Relaxed structures from a DFT study of the reaction N-H* + TiCl4 → N-TiCl3* + HCl (first ligand exchange) on TiN(111), with a full layer of NH in the places of the next N

They can include metastable forms and reference structures, such as a clean host or a free molecule. Learned potentials proposed many of the starting structures, and made any amorphous part.

A slab (Cl4H12N48O12Ti49), relaxed in r2SCAN+rVV10 with the first 48 atoms held:
125
Lattice="10.3475 0 0 -5.1737 8.9612 0 0 0 27.5" pbc="T T F"
O 1.725 0 6
O 6.898 0 6
O -0.862 1.494 6
O 4.311 1.494 6
O 1.725 2.987 6
O 6.898 2.987 6
O -0.862 4.481 6
O 4.311 4.481 6
O -3.449 5.974 6
O 1.725 5.974 6
O -0.862 7.468 6
O 4.312 7.468 6
Ti 3.449 0 6.95
Ti 8.623 0 6.95
Ti 0.862 1.494 6.95
Ti 6.036 1.494 6.95
Ti -1.725 2.987 6.95
Ti 3.449 2.987 6.95
Ti 0.862 4.481 6.95
Ti 6.036 4.481 6.95
Ti -1.725 5.974 6.95
Ti 3.449 5.974 6.95
Ti -4.311 7.468 6.95
Ti 0.862 7.468 6.95
N 0 0 8.169
N 5.174 0 8.169
N 2.587 1.494 8.169
N 7.761 1.494 8.169
N 0 2.987 8.169
N 5.174 2.987 8.169
N -2.587 4.481 8.169
N 2.587 4.481 8.169
N 0 5.974 8.169
N 5.174 5.974 8.169
N -2.587 7.468 8.169
N 2.587 7.468 8.169
Ti 1.725 0 9.389
Ti 6.898 0 9.389
Ti -0.862 1.494 9.389
Ti 4.311 1.494 9.389
Ti 1.725 2.987 9.389
Ti 6.898 2.987 9.389
Ti -0.862 4.481 9.389
Ti 4.311 4.481 9.389
Ti -3.449 5.974 9.389
Ti 1.725 5.974 9.389
Ti -0.862 7.468 9.389
Ti 4.312 7.468 9.389
N 3.449 0 10.61
N 8.624 0.001 10.609
N 0.863 1.494 10.609
N 6.036 1.494 10.61
N -1.724 2.988 10.61
N 3.45 2.987 10.609
N 0.862 4.481 10.609
N 6.036 4.481 10.609
N -1.725 5.975 10.609
N 3.45 5.975 10.609
N -4.311 7.468 10.61
N 0.862 7.468 10.608
Ti 0 0.002 11.831
Ti 5.174 0.002 11.831
Ti 2.589 1.493 11.832
Ti 7.762 1.496 11.831
Ti 0 2.987 11.831
Ti 5.176 2.987 11.831
Ti -2.587 4.482 11.831
Ti 2.587 4.481 11.83
Ti 0 5.976 11.828
Ti 5.175 5.974 11.831
Ti -2.587 7.469 11.832
Ti 2.588 7.47 11.829
N 6.898 0.002 13.049
N 1.724 2.987 13.049
N -0.863 4.48 13.048
N 4.313 4.481 13.049
N 1.724 5.974 13.047
N -0.863 7.469 13.049
N 4.312 7.468 13.048
N 1.725 0 13.052
N -0.863 1.493 13.052
N 4.312 1.494 13.051
N 6.899 2.987 13.052
N -3.449 5.974 13.052
Ti 3.451 0 14.294
Ti 8.622 0.001 14.288
Ti 0.863 1.495 14.294
Ti 6.034 1.492 14.294
Ti -1.724 2.988 14.294
Ti 3.449 2.991 14.287
Ti 0.863 4.483 14.288
Ti 6.036 4.483 14.295
Ti -1.723 5.975 14.286
Ti 3.447 5.978 14.286
Ti -4.311 7.468 14.293
Ti 0.863 7.466 14.285
N 5.174 0.001 15.349
N 0 2.988 15.348
N 2.584 4.481 15.343
N 0.001 5.977 15.344
N 5.174 5.975 15.348
N 2.589 7.466 15.344
N 10.346 -0.001 15.353
N 2.585 1.496 15.353
N 7.759 1.491 15.355
N 5.171 2.991 15.354
N -2.584 4.481 15.354
N -2.584 7.468 15.354
H 2.591 1.507 16.368
H 7.757 1.477 16.37
H 0.023 3.035 16.363
H 5.162 2.998 16.37
H -2.57 4.486 16.37
H 2.606 4.492 16.36
H -0.001 5.956 16.36
H 5.12 5.973 16.363
H -2.576 7.458 16.369
H 2.569 7.479 16.36
H 0.032 8.917 16.364
H 5.16 8.957 16.368
Cl 0.259 4.485 18.568
Cl 3.74 5.455 18.567
Cl 1.16 7.983 18.568
Ti 1.72 5.974 19.351
Cl 1.721 5.974 21.539

A slab (Cl4H12N48O12Ti49, net moment 0.7 μB), relaxed in r2SCAN+rVV10 with the first 48 atoms held:
125
Lattice="10.3475 0 0 -5.1737 8.9612 0 0 0 27.5" pbc="T T F"
O 1.725 0 6
O 6.898 0 6
O -0.862 1.494 6
O 4.311 1.494 6
O 1.725 2.987 6
O 6.898 2.987 6
O -0.862 4.481 6
O 4.311 4.481 6
O -3.449 5.974 6
O 1.725 5.974 6
O -0.862 7.468 6
O 4.312 7.468 6
Ti 3.449 0 6.95
Ti 8.623 0 6.95
Ti 0.862 1.494 6.95
Ti 6.036 1.494 6.95
Ti -1.725 2.987 6.95
Ti 3.449 2.987 6.95
Ti 0.862 4.481 6.95
Ti 6.036 4.481 6.95
Ti -1.725 5.974 6.95
Ti 3.449 5.974 6.95
Ti -4.311 7.468 6.95
Ti 0.862 7.468 6.95
N 0 0 8.169
N 5.174 0 8.169
N 2.587 1.494 8.169
N 7.761 1.494 8.169
N 0 2.987 8.169
N 5.174 2.987 8.169
N -2.587 4.481 8.169
N 2.587 4.481 8.169
N 0 5.974 8.169
N 5.174 5.974 8.169
N -2.587 7.468 8.169
N 2.587 7.468 8.169
Ti 1.725 0 9.389
Ti 6.898 0 9.389
Ti -0.862 1.494 9.389
Ti 4.311 1.494 9.389
Ti 1.725 2.987 9.389
Ti 6.898 2.987 9.389
Ti -0.862 4.481 9.389
Ti 4.311 4.481 9.389
Ti -3.449 5.974 9.389
Ti 1.725 5.974 9.389
Ti -0.862 7.468 9.389
Ti 4.312 7.468 9.389
N 3.449 0 10.611
N 8.624 0.002 10.61
N 0.863 1.494 10.61
N 6.037 1.494 10.611
N -1.725 2.988 10.611
N 3.45 2.986 10.61
N 0.862 4.481 10.61
N 6.036 4.481 10.609
N -1.725 5.974 10.61
N 3.45 5.975 10.61
N -4.311 7.469 10.611
N 0.862 7.468 10.608
Ti 0.001 0.003 11.832
Ti 5.175 0.001 11.83
Ti 2.588 1.494 11.832
Ti 7.763 1.496 11.832
Ti 0 2.987 11.831
Ti 5.176 2.988 11.832
Ti 2.588 4.48 11.827
Ti 7.758 4.482 11.832
Ti 0 5.976 11.827
Ti 5.176 5.974 11.831
Ti -2.588 7.468 11.833
Ti 2.587 7.471 11.826
N 6.898 0.002 13.048
N 1.724 2.987 13.048
N -0.863 4.48 13.047
N 4.314 4.481 13.048
N 1.725 5.974 13.044
N -0.863 7.469 13.049
N 4.312 7.468 13.048
N 1.725 0 13.054
N -0.862 1.493 13.053
N 4.312 1.494 13.052
N 6.899 2.987 13.054
N -3.449 5.974 13.054
Ti 3.452 0.001 14.297
Ti 8.621 -0.001 14.291
Ti 0.862 1.496 14.296
Ti 6.033 1.494 14.297
Ti -1.722 2.985 14.296
Ti 3.448 2.992 14.288
Ti 0.865 4.482 14.286
Ti 6.038 4.485 14.299
Ti -1.72 5.974 14.29
Ti 3.448 5.977 14.286
Ti -4.31 7.468 14.296
Ti 0.863 7.466 14.284
N 5.175 0 15.348
N 0.001 2.988 15.347
N 2.584 4.481 15.339
N 0.002 5.977 15.34
N 5.174 5.975 15.348
N 2.589 7.466 15.34
N 2.587 1.496 15.353
N 7.759 1.491 15.355
N 5.171 2.992 15.355
N -2.582 4.481 15.355
N -2.584 7.468 15.354
N 5.173 8.96 15.353
H 2.593 1.514 16.368
H 7.756 1.471 16.371
H 5.153 3.005 16.371
H 0.03 3.058 16.362
H -2.56 4.482 16.37
H 2.613 4.503 16.356
H 0.012 5.945 16.357
H 5.102 5.967 16.363
H -2.571 7.454 16.369
H 2.55 7.474 16.358
H 0.046 8.905 16.363
H 5.156 8.957 16.369
Cl 0.173 4.515 18.517
Cl 3.731 5.331 18.493
Cl 1.211 7.966 18.508
Ti 1.724 5.932 19.331
Cl 1.858 5.894 21.523

A slab (Cl4H12N48O12Ti49), relaxed in r2SCAN+rVV10 with the first 48 atoms held:
125
Lattice="10.3475 0 0 -5.1737 8.9612 0 0 0 27.5" pbc="T T F"
O 1.725 0 6
O 6.898 0 6
O -0.862 1.494 6
O 4.311 1.494 6
O 1.725 2.987 6
O 6.898 2.987 6
O -0.862 4.481 6
O 4.311 4.481 6
O -3.449 5.974 6
O 1.725 5.974 6
O -0.862 7.468 6
O 4.312 7.468 6
Ti 3.449 0 6.95
Ti 8.623 0 6.95
Ti 0.862 1.494 6.95
Ti 6.036 1.494 6.95
Ti -1.725 2.987 6.95
Ti 3.449 2.987 6.95
Ti 0.862 4.481 6.95
Ti 6.036 4.481 6.95
Ti -1.725 5.974 6.95
Ti 3.449 5.974 6.95
Ti -4.311 7.468 6.95
Ti 0.862 7.468 6.95
N 0 0 8.169
N 5.174 0 8.169
N 2.587 1.494 8.169
N 7.761 1.494 8.169
N 0 2.987 8.169
N 5.174 2.987 8.169
N -2.587 4.481 8.169
N 2.587 4.481 8.169
N 0 5.974 8.169
N 5.174 5.974 8.169
N -2.587 7.468 8.169
N 2.587 7.468 8.169
Ti 1.725 0 9.389
Ti 6.898 0 9.389
Ti -0.862 1.494 9.389
Ti 4.311 1.494 9.389
Ti 1.725 2.987 9.389
Ti 6.898 2.987 9.389
Ti -0.862 4.481 9.389
Ti 4.311 4.481 9.389
Ti -3.449 5.974 9.389
Ti 1.725 5.974 9.389
Ti -0.862 7.468 9.389
Ti 4.312 7.468 9.389
N 3.449 0 10.611
N 8.624 0.001 10.609
N 0.863 1.495 10.611
N 6.036 1.494 10.61
N -1.724 2.988 10.611
N 3.45 2.987 10.611
N 0.863 4.481 10.611
N 6.037 4.48 10.611
N -1.725 5.975 10.611
N 3.45 5.974 10.609
N -4.311 7.468 10.61
N 0.862 7.468 10.609
Ti 0.001 0.001 11.83
Ti 5.174 0.001 11.831
Ti 2.587 1.495 11.834
Ti 7.762 1.495 11.83
Ti 0.002 2.99 11.835
Ti 5.175 2.986 11.834
Ti -2.586 4.482 11.834
Ti 2.588 4.481 11.831
Ti 0 5.975 11.831
Ti 5.175 5.975 11.831
Ti -2.588 7.469 11.834
Ti 2.588 7.468 11.826
N 6.898 0.002 13.045
N -0.861 1.495 13.049
N 4.312 4.48 13.049
N 1.724 5.973 13.046
N -0.864 7.468 13.049
N 4.313 7.468 13.046
N 1.725 0 13.053
N 4.312 1.494 13.053
N 1.725 2.987 13.053
N 6.898 2.987 13.053
N -0.862 4.481 13.053
N -3.449 5.975 13.053
Ti 3.456 0.002 14.294
Ti 8.623 0 14.279
Ti 0.862 1.49 14.294
Ti 6.036 1.496 14.295
Ti 3.447 2.992 14.293
Ti 8.62 2.985 14.293
Ti 0.862 4.48 14.296
Ti 6.034 4.487 14.293
Ti -1.719 5.974 14.294
Ti 3.449 5.977 14.28
Ti -4.309 7.469 14.295
Ti 0.866 7.468 14.279
N 5.177 0.001 15.349
N 7.759 1.493 15.349
N 2.586 4.484 15.35
N 0.003 5.975 15.35
N 5.173 5.977 15.349
N 2.587 7.468 15.339
N 5.173 8.96 15.349
N 2.587 1.494 15.354
N -0.002 2.984 15.355
N 5.172 2.991 15.355
N -2.587 4.482 15.354
N -2.582 7.468 15.355
H 7.785 1.44 16.364
H 2.589 1.495 16.369
H -0.005 2.979 16.371
H 5.173 2.992 16.37
H -2.588 4.483 16.369
H 2.61 4.536 16.365
H 0.037 6.022 16.365
H 5.116 5.987 16.364
H -2.581 7.469 16.37
H 2.586 7.462 16.354
H 0.04 8.916 16.364
H 5.115 8.955 16.364
Cl 8.814 0.349 18.559
Cl 3.644 5.706 18.561
Cl 0.522 7.502 18.56
Ti 2.602 7.508 19.362
Cl 2.603 7.51 21.55

A slab (Cl4H12N48O12Ti49, net moment 0.7 μB), relaxed in r2SCAN+rVV10 with the first 48 atoms held:
125
Lattice="10.3475 0 0 -5.1737 8.9612 0 0 0 27.5" pbc="T T F"
O 1.725 0 6
O 6.898 0 6
O -0.862 1.494 6
O 4.311 1.494 6
O 1.725 2.987 6
O 6.898 2.987 6
O -0.862 4.481 6
O 4.311 4.481 6
O -3.449 5.974 6
O 1.725 5.974 6
O -0.862 7.468 6
O 4.312 7.468 6
Ti 3.449 0 6.95
Ti 8.623 0 6.95
Ti 0.862 1.494 6.95
Ti 6.036 1.494 6.95
Ti -1.725 2.987 6.95
Ti 3.449 2.987 6.95
Ti 0.862 4.481 6.95
Ti 6.036 4.481 6.95
Ti -1.725 5.974 6.95
Ti 3.449 5.974 6.95
Ti -4.311 7.468 6.95
Ti 0.862 7.468 6.95
N 0 0 8.169
N 5.174 0 8.169
N 2.587 1.494 8.169
N 7.761 1.494 8.169
N 0 2.987 8.169
N 5.174 2.987 8.169
N -2.587 4.481 8.169
N 2.587 4.481 8.169
N 0 5.974 8.169
N 5.174 5.974 8.169
N -2.587 7.468 8.169
N 2.587 7.468 8.169
Ti 1.725 0 9.389
Ti 6.898 0 9.389
Ti -0.862 1.494 9.389
Ti 4.311 1.494 9.389
Ti 1.725 2.987 9.389
Ti 6.898 2.987 9.389
Ti -0.862 4.481 9.389
Ti 4.311 4.481 9.389
Ti -3.449 5.974 9.389
Ti 1.725 5.974 9.389
Ti -0.862 7.468 9.389
Ti 4.312 7.468 9.389
N 3.449 0.001 10.611
N 8.624 0.001 10.608
N 0.863 1.495 10.61
N 6.036 1.495 10.611
N -1.724 2.989 10.612
N 3.45 2.986 10.61
N 0.862 4.481 10.612
N 6.037 4.48 10.61
N -1.725 5.974 10.61
N 3.45 5.974 10.609
N -4.311 7.468 10.61
N 0.862 7.468 10.607
Ti 0.001 0.002 11.828
Ti 5.174 0.001 11.829
Ti 2.588 1.494 11.834
Ti 7.762 1.495 11.829
Ti 0.002 2.988 11.834
Ti 5.177 2.987 11.833
Ti -2.587 4.482 11.833
Ti 2.588 4.481 11.829
Ti -0.001 5.976 11.829
Ti 5.176 5.974 11.829
Ti -2.588 7.468 11.834
Ti 2.588 7.47 11.821
N 6.898 0.002 13.044
N -0.861 1.494 13.048
N 4.313 4.48 13.049
N 1.724 5.973 13.043
N -0.864 7.469 13.049
N 4.313 7.467 13.043
N 1.725 -0.001 13.053
N 4.312 1.494 13.053
N 1.724 2.988 13.053
N 6.898 2.987 13.054
N -0.862 4.48 13.052
N -3.449 5.975 13.054
Ti 3.457 0.001 14.297
Ti 8.623 0.001 14.277
Ti 0.862 1.488 14.296
Ti 6.035 1.496 14.298
Ti 3.445 2.994 14.295
Ti 8.619 2.983 14.295
Ti 0.862 4.479 14.3
Ti 6.033 4.488 14.297
Ti -1.718 5.973 14.296
Ti 3.448 5.979 14.28
Ti -4.308 7.469 14.299
Ti 0.866 7.468 14.277
N 5.178 0 15.349
N 7.76 1.491 15.348
N 2.585 4.484 15.346
N 0.004 5.974 15.346
N 5.173 5.978 15.347
N 2.588 7.468 15.334
N 5.172 8.959 15.347
N 2.588 1.494 15.353
N -0.002 2.983 15.354
N 5.171 2.993 15.355
N -2.586 4.481 15.353
N -2.58 7.468 15.355
H 2.584 7.477 16.35
H 7.791 1.422 16.363
H 2.586 1.497 16.368
H -0.003 2.98 16.37
H 5.167 2.997 16.371
H -2.58 4.481 16.368
H 2.62 4.55 16.361
H 0.049 6.037 16.361
H 5.097 5.981 16.363
H -2.577 7.467 16.371
H 0.048 8.9 16.364
H 5.093 8.95 16.362
Cl 8.793 0.25 18.502
Cl 3.648 5.578 18.479
Cl 0.507 7.412 18.5
Ti 2.599 7.383 19.339
Cl 2.669 7.258 21.531

A slab (Cl4H12N48O12Ti49), relaxed in r2SCAN+rVV10 with the first 48 atoms held:
125
Lattice="10.3475 0 0 -5.1737 8.9612 0 0 0 27.5" pbc="T T F"
O 1.725 0 6
O 6.898 0 6
O -0.862 1.494 6
O 4.311 1.494 6
O 1.725 2.987 6
O 6.898 2.987 6
O -0.862 4.481 6
O 4.311 4.481 6
O -3.449 5.974 6
O 1.725 5.974 6
O -0.862 7.468 6
O 4.312 7.468 6
Ti 3.449 0 6.95
Ti 8.623 0 6.95
Ti 0.862 1.494 6.95
Ti 6.036 1.494 6.95
Ti -1.725 2.987 6.95
Ti 3.449 2.987 6.95
Ti 0.862 4.481 6.95
Ti 6.036 4.481 6.95
Ti -1.725 5.974 6.95
Ti 3.449 5.974 6.95
Ti -4.311 7.468 6.95
Ti 0.862 7.468 6.95
N 0 0 8.169
N 5.174 0 8.169
N 2.587 1.494 8.169
N 7.761 1.494 8.169
N 0 2.987 8.169
N 5.174 2.987 8.169
N -2.587 4.481 8.169
N 2.587 4.481 8.169
N 0 5.974 8.169
N 5.174 5.974 8.169
N -2.587 7.468 8.169
N 2.587 7.468 8.169
Ti 1.725 0 9.389
Ti 6.898 0 9.389
Ti -0.862 1.494 9.389
Ti 4.311 1.494 9.389
Ti 1.725 2.987 9.389
Ti 6.898 2.987 9.389
Ti -0.862 4.481 9.389
Ti 4.311 4.481 9.389
Ti -3.449 5.974 9.389
Ti 1.725 5.974 9.389
Ti -0.862 7.468 9.389
Ti 4.312 7.468 9.389
N 8.622 0.003 10.608
N 0.868 1.495 10.613
N 6.034 1.497 10.612
N -1.719 2.988 10.61
N 3.452 2.989 10.613
N 0.867 4.479 10.613
N 6.034 4.48 10.612
N -1.726 5.97 10.613
N 3.445 5.98 10.612
N 0.86 7.468 10.608
N 6.034 7.466 10.61
N -1.728 8.958 10.608
Ti 5.165 0.001 11.828
Ti 10.344 0 11.819
Ti 2.604 1.498 11.844
Ti 7.764 1.503 11.829
Ti 0.004 2.99 11.834
Ti 5.173 2.992 11.833
Ti 2.597 4.477 11.84
Ti 7.753 4.467 11.843
Ti 0.004 5.974 11.821
Ti 5.172 5.969 11.836
Ti -2.593 7.464 11.828
Ti 2.577 7.485 11.833
N 1.725 0.001 13.044
N 6.894 -0.001 13.043
N 1.722 5.975 13.046
N -0.862 7.465 13.047
N 4.309 7.475 13.043
N 4.308 1.498 13.053
N 9.482 1.495 13.052
N 1.743 2.986 13.06
N 6.891 2.99 13.06
N -0.861 4.477 13.05
N 4.318 4.47 13.065
N 6.894 5.971 13.051
Ti 6.048 1.434 14.199
Ti 8.623 0.003 14.297
Ti 0.868 1.492 14.287
Ti 3.439 2.987 14.319
Ti 8.615 2.984 14.308
Ti 0.866 4.473 14.294
Ti 6.038 4.529 14.297
Ti -1.723 5.967 14.287
Ti 3.447 5.981 14.268
Ti -4.311 7.475 14.29
Ti 0.861 7.459 14.307
Ti -1.715 8.957 14.299
N 2.583 1.474 15.323
N -2.579 4.483 15.33
N 2.582 4.483 15.338
N 5.178 6.007 15.323
N -2.585 7.466 15.345
N 0 8.955 15.328
N 10.344 0.003 15.352
N 7.737 1.503 15.359
N 0 2.982 15.35
N 0.003 5.968 15.353
N 2.587 7.468 15.352
N 5.173 3.08 15.702
H 6.046 2.562 15.96
H 5.224 0.09 16.345
H 2.588 1.512 16.346
H 5.089 6.001 16.342
H 7.743 1.407 16.375
H 0.02 2.98 16.367
H 7.71 4.485 16.351
H 2.569 4.579 16.354
H -0.009 5.972 16.369
H 2.615 7.422 16.369
H -2.589 7.461 16.362
H -5.168 8.958 16.368
Ti 4.879 3.265 17.637
Cl 3.917 5.34 18.146
Cl 5.815 1.23 18.249
Cl 2.853 2.392 18.316
Cl 6.846 4.206 18.374

A slab (Cl4H12N48O12Ti49), relaxed in r2SCAN+rVV10 with the first 48 atoms held:
125
Lattice="10.3475 0 0 -5.1737 8.9612 0 0 0 27.5" pbc="T T F"
O 1.725 0 6
O 6.898 0 6
O -0.862 1.494 6
O 4.312 1.494 6
O 1.725 2.987 6
O 6.898 2.987 6
O -0.862 4.481 6
O 4.312 4.481 6
O -3.449 5.974 6
O 1.725 5.974 6
O -0.862 7.468 6
O 4.312 7.468 6
Ti 3.449 0 6.95
Ti 8.623 0 6.95
Ti 0.862 1.494 6.95
Ti 6.036 1.494 6.95
Ti -1.725 2.987 6.95
Ti 3.449 2.987 6.95
Ti 0.862 4.481 6.95
Ti 6.036 4.481 6.95
Ti -1.725 5.974 6.95
Ti 3.449 5.974 6.95
Ti -4.312 7.468 6.95
Ti 0.862 7.468 6.95
N 0 0 8.17
N 5.174 0 8.17
N 2.587 1.494 8.17
N 7.761 1.494 8.17
N 0 2.987 8.17
N 5.174 2.987 8.17
N -2.587 4.481 8.17
N 2.587 4.481 8.17
N 0 5.974 8.17
N 5.174 5.974 8.17
N -2.587 7.468 8.17
N 2.587 7.468 8.17
Ti 1.725 0 9.389
Ti 6.898 0 9.389
Ti -0.862 1.494 9.389
Ti 4.312 1.494 9.389
Ti 1.725 2.987 9.389
Ti 6.898 2.987 9.389
Ti -0.862 4.481 9.389
Ti 4.312 4.481 9.389
Ti -3.449 5.974 9.389
Ti 1.725 5.974 9.389
Ti -0.862 7.468 9.389
Ti 4.312 7.468 9.389
N 3.449 0.001 10.611
N 8.624 0.001 10.609
N 0.863 1.495 10.611
N 6.036 1.494 10.611
N -1.724 2.988 10.611
N 3.45 2.987 10.611
N 0.863 4.481 10.611
N 6.037 4.481 10.611
N -1.725 5.975 10.611
N 3.45 5.974 10.609
N -4.311 7.468 10.611
N 0.862 7.468 10.609
Ti 0.001 0.002 11.83
Ti 5.173 0.001 11.83
Ti 2.588 1.494 11.834
Ti 7.762 1.495 11.83
Ti 0.001 2.99 11.834
Ti 5.176 2.987 11.834
Ti -2.586 4.482 11.834
Ti 2.588 4.481 11.831
Ti 0 5.976 11.831
Ti 5.175 5.974 11.831
Ti -2.588 7.469 11.834
Ti 2.588 7.469 11.825
N 6.898 0.002 13.045
N -0.861 1.495 13.049
N 4.313 4.479 13.049
N 1.724 5.973 13.045
N -0.863 7.469 13.05
N 4.314 7.468 13.045
N 1.725 0 13.053
N 4.312 1.494 13.053
N 1.725 2.988 13.053
N 6.899 2.988 13.053
N -0.862 4.481 13.053
N -3.449 5.975 13.053
Ti 3.456 0.001 14.295
Ti 8.623 0.001 14.278
Ti 0.862 1.49 14.294
Ti 6.036 1.496 14.294
Ti 3.446 2.993 14.294
Ti 8.62 2.984 14.294
Ti 0.862 4.48 14.296
Ti 6.034 4.488 14.295
Ti -1.719 5.974 14.293
Ti 3.449 5.978 14.278
Ti -4.309 7.47 14.296
Ti 0.865 7.468 14.279
N 5.177 0.001 15.35
N 7.76 1.492 15.349
N 2.586 4.483 15.348
N 0.003 5.974 15.349
N 5.173 5.977 15.35
N 2.588 7.469 15.339
N 5.173 8.96 15.35
N 2.588 1.494 15.354
N -0.002 2.985 15.355
N 5.172 2.991 15.355
N -2.587 4.481 15.354
N -2.582 7.468 15.355
H 7.781 1.435 16.364
H 2.587 1.493 16.369
H -0.003 2.982 16.37
H 5.172 2.991 16.371
H 2.61 4.542 16.363
H 7.759 4.48 16.369
H 0.038 6.024 16.364
H 5.113 5.986 16.364
H -2.579 7.467 16.371
H 2.593 7.471 16.354
H 0.04 8.915 16.365
H 5.113 8.952 16.364
Cl 8.782 0.301 18.556
Cl 3.605 5.659 18.557
Cl 0.484 7.465 18.561
Ti 2.566 7.462 19.359
Cl 2.569 7.462 21.548

A slab (Cl4H12N48O12Ti49, net moment 0.7 μB), relaxed in r2SCAN+rVV10 with the first 48 atoms held:
125
Lattice="10.3475 0 0 -5.1737 8.9612 0 0 0 27.5" pbc="T T F"
O 1.725 0 6
O 6.898 0 6
O -0.862 1.494 6
O 4.312 1.494 6
O 1.725 2.987 6
O 6.898 2.987 6
O -0.862 4.481 6
O 4.312 4.481 6
O -3.449 5.974 6
O 1.725 5.974 6
O -0.862 7.468 6
O 4.312 7.468 6
Ti 3.449 0 6.95
Ti 8.623 0 6.95
Ti 0.862 1.494 6.95
Ti 6.036 1.494 6.95
Ti -1.725 2.987 6.95
Ti 3.449 2.987 6.95
Ti 0.862 4.481 6.95
Ti 6.036 4.481 6.95
Ti -1.725 5.974 6.95
Ti 3.449 5.974 6.95
Ti -4.312 7.468 6.95
Ti 0.862 7.468 6.95
N 0 0 8.17
N 5.174 0 8.17
N 2.587 1.494 8.17
N 7.761 1.494 8.17
N 0 2.987 8.17
N 5.174 2.987 8.17
N -2.587 4.481 8.17
N 2.587 4.481 8.17
N 0 5.974 8.17
N 5.174 5.974 8.17
N -2.587 7.468 8.17
N 2.587 7.468 8.17
Ti 1.725 0 9.389
Ti 6.898 0 9.389
Ti -0.862 1.494 9.389
Ti 4.312 1.494 9.389
Ti 1.725 2.987 9.389
Ti 6.898 2.987 9.389
Ti -0.862 4.481 9.389
Ti 4.312 4.481 9.389
Ti -3.449 5.974 9.389
Ti 1.725 5.974 9.389
Ti -0.862 7.468 9.389
Ti 4.312 7.468 9.389
N 3.449 0.001 10.612
N 8.624 0.002 10.608
N 0.864 1.495 10.611
N 6.036 1.495 10.611
N -1.724 2.989 10.611
N 3.45 2.987 10.611
N 0.862 4.481 10.611
N 6.037 4.481 10.61
N -1.725 5.974 10.611
N 3.45 5.974 10.609
N -4.31 7.468 10.61
N 0.862 7.468 10.608
Ti 0.002 0.002 11.828
Ti 5.174 0 11.829
Ti 2.587 1.495 11.834
Ti 7.762 1.494 11.829
Ti 0.002 2.989 11.834
Ti 5.176 2.988 11.834
Ti -2.588 4.482 11.834
Ti 2.588 4.481 11.829
Ti 0 5.976 11.83
Ti 5.176 5.974 11.829
Ti -2.588 7.468 11.834
Ti 2.587 7.471 11.821
N 6.898 0.002 13.044
N -0.861 1.495 13.048
N 4.313 4.48 13.049
N 1.724 5.974 13.044
N -0.863 7.469 13.049
N 4.314 7.468 13.043
N 1.725 0 13.054
N 4.312 1.494 13.053
N 1.724 2.988 13.053
N 6.898 2.987 13.053
N -0.862 4.481 13.053
N -3.448 5.975 13.054
Ti 3.457 0.001 14.298
Ti 8.623 0.001 14.276
Ti 0.861 1.489 14.296
Ti 6.036 1.497 14.299
Ti 3.445 2.994 14.296
Ti 8.619 2.983 14.295
Ti 0.862 4.479 14.299
Ti 6.033 4.488 14.297
Ti -1.718 5.973 14.297
Ti 3.448 5.979 14.279
Ti -4.308 7.47 14.3
Ti 0.867 7.468 14.279
N 5.178 0 15.349
N 7.76 1.492 15.348
N 2.585 4.484 15.345
N 0.004 5.974 15.347
N 5.172 5.978 15.348
N 2.588 7.469 15.334
N 5.173 8.96 15.347
N 2.588 1.494 15.353
N -0.002 2.983 15.354
N 5.171 2.993 15.355
N -2.587 4.481 15.352
N -2.581 7.468 15.356
H 7.793 1.421 16.362
H 2.586 1.496 16.369
H -0.003 2.984 16.37
H 5.166 2.995 16.371
H 7.756 4.469 16.367
H 2.618 4.553 16.361
H 0.048 6.039 16.362
H 5.098 5.98 16.363
H -2.575 7.466 16.372
H 2.591 7.479 16.35
H 0.047 8.901 16.364
H 5.093 8.95 16.362
Cl 8.799 0.259 18.499
Cl 3.629 5.586 18.483
Cl 0.503 7.448 18.504
Ti 2.595 7.401 19.341
Cl 2.664 7.277 21.533
